Relaxed structures: In0.3125Ga0.6875As0.3125Sb0.6875/Al0.0625Ga0.9375As0.125Sb0.875 on InAs(001)

Each layer is strained to the substrate's lattice, and an alloy is one quasirandom cell.

A superlattice of the two layers (Al2As10Ga39In7Sb38), relaxed in r2SCAN:
96
Lattice="8.6069 0 0 0 8.6069 0 0 0 36.4247" pbc="T T T"
Ga 4.293 4.195 0.582
Ga 4.319 0.077 0.705
Ga 0.016 4.305 0.676
In 8.571 8.598 0.798
Sb 6.429 4.35 2.101
Sb 2.18 4.262 2.176
As 6.327 8.531 2.193
Sb 2.259 0.046 2.396
Ga 6.378 6.501 3.635
In 6.439 2.078 3.717
Ga 2.198 6.375 3.746
Ga 2.173 2.245 3.879
Sb 8.572 6.368 5.155
Sb 4.317 6.367 5.296
Sb 0.04 2.251 5.406
Sb 4.272 2.267 5.442
Ga 8.525 4.401 6.945
In 0.044 8.523 6.891
Ga 4.406 4.365 7.011
In 4.253 8.576 6.973
As 6.476 4.438 8.392
Sb 2.151 4.35 8.479
Sb 6.482 8.497 8.585
Sb 2.114 8.589 8.715
In 6.534 2.309 9.953
Ga 6.457 6.316 10.04
Ga 2.069 2.222 10.088
Ga 2.165 6.403 10.149
As 8.593 6.326 11.396
As 0.054 2.271 11.504
As 4.331 6.409 11.467
Sb 4.258 2.164 11.578
Ga 0.039 4.342 12.858
Ga 4.287 4.43 12.946
In 8.527 8.56 12.867
Ga 4.39 8.447 12.952
Sb 6.487 4.399 14.362
As 6.385 8.469 14.434
Sb 2.14 4.357 14.464
Sb 2.222 8.561 14.477
In 6.434 2.073 15.895
Ga 2.182 2.16 15.935
Ga 2.128 6.458 16.045
Ga 6.47 6.495 15.954
Sb 0.094 2.158 17.525
Sb 4.308 6.441 17.512
Sb 4.219 2.172 17.571
Sb 8.595 6.459 17.57
Ga 4.286 8.595 19.023
Al 0.021 0.033 19.08
Ga 0.098 4.282 19.112
Ga 4.213 4.323 19.103
Sb 6.423 0.04 20.561
As 2.172 4.296 20.556
Sb 6.443 4.281 20.552
Sb 2.187 8.604 20.592
Ga 2.244 2.245 22.037
Ga 2.165 6.346 21.984
Ga 6.449 6.458 22.025
Ga 6.343 2.168 22.131
Sb 0.009 2.17 23.517
As 4.278 2.177 23.528
Sb 0.01 6.439 23.518
Sb 4.299 6.435 23.531
Ga 0.009 0.004 25.026
Ga 4.287 0.101 24.956
Ga 4.303 4.206 24.979
Ga 8.604 4.301 25.049
Sb 2.161 0.018 26.532
Sb 6.441 0.02 26.542
Sb 2.166 4.29 26.532
Sb 6.438 4.284 26.535
Ga 2.166 6.456 28.043
Ga 2.15 2.155 28.065
Ga 6.46 2.174 28.094
Ga 6.437 6.433 28.068
Sb 0.019 2.18 29.608
Sb 4.288 2.164 29.596
Sb 0.017 6.425 29.604
Sb 4.284 6.44 29.599
Ga 4.306 0 31.087
Al 8.604 0.012 31.113
Ga 0.104 4.287 31.21
Ga 4.2 4.299 31.151
Sb 2.178 0.016 32.615
Sb 6.429 0.013 32.638
As 2.193 4.276 32.631
Sb 6.416 4.289 32.611
Ga 2.182 6.364 34.006
Ga 2.262 2.224 34.12
Ga 6.429 6.439 34.116
Ga 6.333 2.166 34.178
Sb 0.035 6.386 35.532
As 4.295 2.13 35.623
Sb 0.001 2.214 35.55
Sb 4.27 6.453 35.617
